Relaxed surfaces of VTi3N4 (Pm-3m)

Miller indices refer to the conventional cell with roughly a = 4.2 Å. A slab's termination, or an adsorbate's site, needn't be the most stable one. Unless it was free, the lattice is the bulk crystal's, which may come from another functional.

A (100) slab (24 N, 18 Ti and 6 V atoms), relaxed in PBEsol with the first 16 atoms held:
48
Lattice="5.9083 0 0 0 5.9083 0 0 0 25.1446" pbc="T T F"
V 0 0 11.528
Ti 2.954 0 11.528
N 1.477 1.477 11.528
N 4.431 1.477 11.528
Ti 0 2.954 11.528
V 2.954 2.954 11.528
N 1.477 4.431 11.528
N 4.431 4.431 11.528
N 0 0 13.617
N 2.954 0 13.617
Ti 1.477 1.477 13.617
Ti 4.431 1.477 13.617
N 0 2.954 13.617
N 2.954 2.954 13.617
Ti 1.477 4.431 13.617
Ti 4.431 4.431 13.617
N 1.477 1.477 7.289
N 4.431 1.477 7.289
N 1.477 4.431 7.289
N 4.431 4.431 7.289
Ti 2.954 0 7.441
Ti 0 2.954 7.441
V 0 0 7.52
V 2.954 2.954 7.52
N 2.954 0 9.418
Ti 1.477 1.477 9.446
Ti 4.431 1.477 9.446
N 0 2.954 9.418
Ti 1.477 4.431 9.446
Ti 4.431 4.431 9.446
N 0 0 9.458
N 2.954 2.954 9.458
V 0 0 15.689
Ti 2.954 0 15.682
N 1.477 1.477 15.713
N 4.431 1.477 15.713
Ti 0 2.954 15.682
V 2.954 2.954 15.689
N 1.477 4.431 15.713
N 4.431 4.431 15.713
Ti 1.477 1.477 17.668
Ti 4.431 1.477 17.668
Ti 1.477 4.431 17.668
Ti 4.431 4.431 17.668
N 2.954 0 17.842
N 0 2.954 17.842
N 0 0 17.856
N 2.954 2.954 17.856
